Relaxed crystal structures

YWN2 (P-1), relaxed in r2SCAN:
{"group": "P-1", "cell": {"a": 6.386, "b": 6.416, "c": 5.645, "alpha": 73.7, "beta": 73.41, "gamma": 59.85}, "sites": [["Y", "1b", 0, 0, 0.5], ["Y", "1f", 0.5, 0, 0.5], ["Y", "1g", 0, 0.5, 0.5], ["Y", "1h", 0.5, 0.5, 0.5], ["W", "2i", 0.7183, 0.2775, -0.0026], ["W", "2i", 0.2493, 0.2872, 0.002], ["N", "2i", 0.3765, 0.378, 0.252], ["N", "2i", 0.8798, 0.3688, 0.2326], ["N", "2i", 0.3807, 0.8849, 0.2162], ["N", "2i", 0.8832, 0.8761, 0.204]]}

CsWN2 (Fd-3m), relaxed in r2SCANh:
{"group": "Fd-3m", "origin": 2, "cell": {"a": 8.702}, "sites": [["Cs", "8a", 0.125, 0.125, 0.125], ["W", "8b", 0.375, 0.375, 0.375], ["N", "16d", 0.5, 0.5, 0.5]]}

TaW4N6 (P63/mcm), relaxed in r2SCAN:
{"group": "P6_3/mcm", "cell": {"a": 4.934, "c": 11.154}, "sites": [["Ta", "2a", 0, 0, 0.25], ["W", "4c", "1/3", "2/3", 0.25], ["W", "4d", "1/3", "2/3", 0], ["N", "12k", 0.3375, 0, 0.1295]]}

La2WN3 (Immm), relaxed in r2SCAN:
{"group": "Immm", "cell": {"a": 3.642, "b": 4.011, "c": 13.048}, "sites": [["La", "4i", 0, 0, 0.3531], ["W", "2a", 0, 0, 0], ["N", "2d", 0.5, 0, 0.5], ["N", "4i", 0, 0, 0.1547]]}

Ba2W2N5 (P21/c), relaxed in r2SCAN:
{"group": "P2_1/c", "cell": {"a": 9.622, "b": 6.136, "c": 13.515, "beta": 110.81}, "sites": [["Ba", "4e", 0.3784, 0.761, 0.3975], ["Ba", "4e", 0.1197, 0.2455, 0.451], ["W", "4e", 0.0277, 0.2333, 0.179], ["W", "4e", 0.4011, 0.2648, 0.2731], ["N", "4e", 1.0313, 0.9715, 0.2549], ["N", "4e", 0.5089, 0.5146, 0.26], ["N", "4e", 0.2119, 0.2967, 0.165], ["N", "4e", 0.3899, 0.2453, 0.4055], ["N", "4e", 0.1097, 0.7067, 0.4509]]}
